Relaxed crystal structures

NiCoTe2 (P-3m1), relaxed in r2SCAN:
{"group": "P-3m1", "cell": {"a": 4.003, "c": 5.365}, "sites": [["Ni", "1a", 0, 0, 0], ["Co", "1b", 0, 0, 0.5], ["Te", "2d", "1/3", "2/3", 0.2536]]}

CoNiAs (Amm2), relaxed in r2SCAN:
{"group": "Amm2", "cell": {"a": 3.513, "b": 10.289, "c": 6.078}, "sites": [["Co", "2a", 0, 0, 0], ["Co", "4d", 0, 0.208, 0.4221], ["Ni", "2b", 0.5, 0, 0.3503], ["Ni", "4e", 0.5, 0.126, 0.7366], ["As", "2a", 0, 0, 0.6028], ["As", "4e", 0.5, 0.1673, 0.1098]]}

CoNiAs (P-62m), relaxed in r2SCAN:
{"group": "P-62m", "cell": {"a": 5.997, "c": 3.429}, "sites": [["Ni", "3f", 0.3973, 0, 0], ["Co", "3g", 0.74, 0, 0.5], ["As", "1a", 0, 0, 0], ["As", "2d", "1/3", "2/3", 0.5]]}

Co7Ni3 (Amm2), relaxed in r2SCAN:
{"group": "Amm2", "cell": {"a": 3.536, "b": 3.542, "c": 17.067}, "sites": [["Co", "2a", 0, 0, 0], ["Co", "2a", 0, 0, 0.2009], ["Co", "2a", 0, 0, 0.4008], ["Co", "2a", 0, 0, 0.6006], ["Co", "2b", 0.5, 0, 0.0999], ["Co", "2b", 0.5, 0, 0.3013], ["Co", "2b", 0.5, 0, 0.7013], ["Ni", "2a", 0, 0, 0.8019], ["Ni", "2b", 0.5, 0, 0.4995], ["Ni", "2b", 0.5, 0, 0.9006]]}

CoNiGe (P63/mmc), relaxed in r2SCAN:
{"group": "P6_3/mmc", "cell": {"a": 4.002, "c": 4.982}, "sites": [["Co", "2c", "1/3", "2/3", 0.25], ["Ni", "2a", 0, 0, 0], ["Ge", "2d", "1/3", "2/3", 0.75]]}

VCo2Ni (R-3m), relaxed in r2SCAN:
{"group": "R-3m", "cell": {"a": 4.981, "c": 18.209}, "sites": [["V", "3a", 0, 0, 0], ["V", "6c", 0, 0, 0.2159], ["Co", "18h", 0.1628, 0.8372, 0.5559], ["Ni", "9e", 0.5, 0, 0]]}

ErCo3Ni2 (P6/mmm), relaxed in r2SCAN:
{"group": "P6/mmm", "cell": {"a": 4.82, "c": 3.994}, "sites": [["Er", "1a", 0, 0, 0], ["Co", "3g", 0.5, 0, 0.5], ["Ni", "2c", "1/3", "2/3", 0]]}

TbCo2Ni3 (Cmmm), relaxed in r2SCAN:
{"group": "Cmmm", "cell": {"a": 4.727, "b": 8.708, "c": 3.955}, "sites": [["Tb", "2a", 0, 0, 0], ["Co", "4f", 0.25, 0.25, 0.5], ["Ni", "2c", 0.5, 0, 0.5], ["Ni", "4i", 0, 0.3234, 0]]}

HoCoNi (Imma), relaxed in r2SCAN:
{"group": "Imma", "cell": {"a": 4.838, "b": 5.091, "c": 7.274}, "sites": [["Ho", "4e", 0, 0.25, 0.6202], ["Co", "4c", 0.25, 0.25, 0.25], ["Ni", "4a", 0, 0, 0]]}
